Relaxed surfaces of TaReO6 (P21)

Miller indices refer to the conventional cell with roughly a = 5.2 Å, b = 5.3 Å, c = 7.8 Å, beta = 90.4°. A slab's termination, or an adsorbate's site, needn't be the most stable one. Unless it was free, the lattice is the bulk crystal's, which may come from another functional.

A (001) slab (24 O, 4 Re and 4 Ta atoms), relaxed in r2SCAN:
32
Lattice="5.2171 0 0 0 5.2872 0 0 0 30.5086" pbc="T T F"
O 4.111 2.641 7.272
Re 3.888 2.658 8.938
O 2.496 1.465 9.041
O 2.743 4.088 9.045
O 5.062 1.235 9.345
O 0.097 3.813 9.355
Ta 1.294 0.012 9.687
O 3.652 2.669 11.157
O 1.524 0.043 11.434
Ta 3.875 2.636 12.922
O 4.988 1.053 13.125
O 0.17 3.815 13.119
O 2.304 1.474 13.48
O 2.686 4.173 13.476
Re 1.249 0 13.559
O 4.108 2.602 15.246
O 0.988 5.245 15.262
Re 3.846 2.644 16.949
O 2.41 1.529 17.033
O 2.792 4.118 17.029
O 4.926 1.171 17.39
O 0.108 3.697 17.383
Ta 1.221 5.279 17.586
O 3.572 2.686 19.075
O 1.444 0.025 19.351
Ta 3.802 2.655 20.822
O 4.998 1.17 21.154
O 0.034 3.878 21.164
O 2.353 1.445 21.464
O 2.6 4.109 21.468
Re 1.207 0.014 21.57
O 0.985 5.284 23.237

A (001) slab (24 O, 4 Re and 4 Ta atoms), relaxed in r2SCAN:
32
Lattice="5.2171 0 0 0 5.2872 0 0 0 30.741" pbc="T T F"
O 3.606 2.674 7.208
Ta 3.813 2.65 8.902
O 5.073 1.097 9.134
O 0.158 3.886 9.139
O 2.332 1.391 9.442
O 2.624 4.183 9.444
Re 1.187 5.282 9.705
O 4.094 2.625 11.403
O 0.959 5.26 11.397
Re 3.834 2.662 13.102
O 2.397 1.546 13.178
O 2.775 4.138 13.18
O 4.921 1.191 13.536
O 0.095 3.727 13.536
Ta 1.216 0.011 13.736
O 3.573 2.695 15.248
O 1.462 0.052 15.493
Ta 3.82 2.655 17.005
O 4.94 1.083 17.205
O 0.114 3.835 17.205
Re 1.201 0.018 17.639
O 2.26 1.494 17.561
O 2.638 4.19 17.563
O 4.077 2.617 19.344
O 0.941 5.269 19.338
Re 3.848 2.639 21.037
O 2.411 1.539 21.297
O 2.703 4.035 21.299
O 4.877 1.243 21.602
O 5.18 3.741 21.607
Ta 1.222 0.006 21.839
O 1.429 0.03 23.533
